Relaxed structures: Fm-3m Pt(111) on P63/mmc WS2(0001)

4 cells of Pt(111) on 3 of WS2(0001), with [1-10] along [1-100]; the film is strained by −1.4% and −1.4% in the plane and +2.1% along its normal. The learned potential PET-MAD placed the film on the substrate, for up to three pairs of terminations. DFT then relaxed up to 6 Å on each side of the interface, with the rest of the substrate held and the rest of the film rigid, and the same atoms of each slab alone.

The interface (Pt24S24W12), relaxed in r2SCAN+rVV10:
60
Lattice="0 5.4861 0 -4.7511 -2.7431 0 0 0 50.4" pbc="T T F"
S -4.75 0.913 7.386
S -1.582 0.913 7.386
S -3.166 3.656 7.386
W -3.168 1.827 8.948
W -0.001 1.827 8.948
W -1.584 4.57 8.948
S -3.167 -1.829 10.51
S -1.584 0.914 10.51
S 0 3.657 10.51
S -1.584 -0.914 13.563
S -3.167 1.829 13.563
S 0 1.829 13.563
W -3.167 -1.829 15.125
W -1.584 0.914 15.125
W 0 3.657 15.125
S -1.584 -0.914 16.686
S -3.167 1.829 16.686
S 0 1.829 16.686
S -3.167 -1.829 19.773
S -1.584 0.914 19.773
S 0 3.657 19.773
W -1.584 -0.914 21.334
W -3.167 1.829 21.334
W 0 1.829 21.334
S -3.167 -1.829 22.896
S -1.584 0.914 22.896
S 0 3.657 22.896
S -3.155 1.799 25.933
S -0.001 1.799 25.938
S -1.581 4.558 25.933
W -4.748 0.89 27.489
W -1.578 0.891 27.512
W -3.162 3.63 27.49
S -4.71 -0.921 29.08
S -3.197 1.813 29.067
S -1.584 4.519 29.063
Pt -4.267 -0.82 31.508
Pt -4.205 1.955 31.602
Pt -1.838 3.354 31.608
Pt -1.875 0.575 31.664
Pt -3.238 -1.755 33.923
Pt -0.848 2.34 33.94
Pt -0.833 -0.414 33.97
Pt -3.221 0.972 33.984
Pt -4.605 -1.418 36.261
Pt -2.223 -0.055 36.28
Pt -4.604 1.318 36.283
Pt -2.235 2.697 36.263
Pt -3.719 0.107 38.578
Pt -1.343 1.478 38.578
Pt -3.719 2.85 38.578
Pt -1.343 4.221 38.578
Pt -2.926 -1.265 40.877
Pt -0.55 0.107 40.877
Pt -2.926 1.478 40.877
Pt -0.55 2.85 40.877
Pt -4.509 -1.262 43.217
Pt -2.134 0.11 43.217
Pt -4.509 1.481 43.217
Pt -2.134 2.853 43.217

The strained slab of Fm-3m Pt(111) alone (Pt24), relaxed in r2SCAN+rVV10:
24
Lattice="0 5.4861 0 -4.7511 -2.7431 0 0 0 25.6" pbc="T T F"
Pt -4.103 -0.582 7.025
Pt -1.727 0.789 7.025
Pt -4.103 2.161 7.025
Pt -1.727 3.533 7.025
Pt -3.267 0.853 9.355
Pt -0.892 2.224 9.355
Pt -3.267 3.596 9.355
Pt -0.892 4.968 9.355
Pt -2.411 -0.413 11.656
Pt -0.036 0.958 11.656
Pt -2.411 2.33 11.656
Pt -0.036 3.701 11.656
Pt -3.971 -0.375 13.946
Pt -1.595 0.996 13.946
Pt -3.971 2.368 13.946
Pt -1.595 3.739 13.946
Pt -3.178 -1.747 16.245
Pt -0.802 -0.375 16.245
Pt -3.178 0.996 16.245
Pt -0.802 2.368 16.245
Pt -2.385 -0.372 18.585
Pt -0.01 0.999 18.585
Pt -2.385 2.371 18.585
Pt -0.01 3.743 18.585
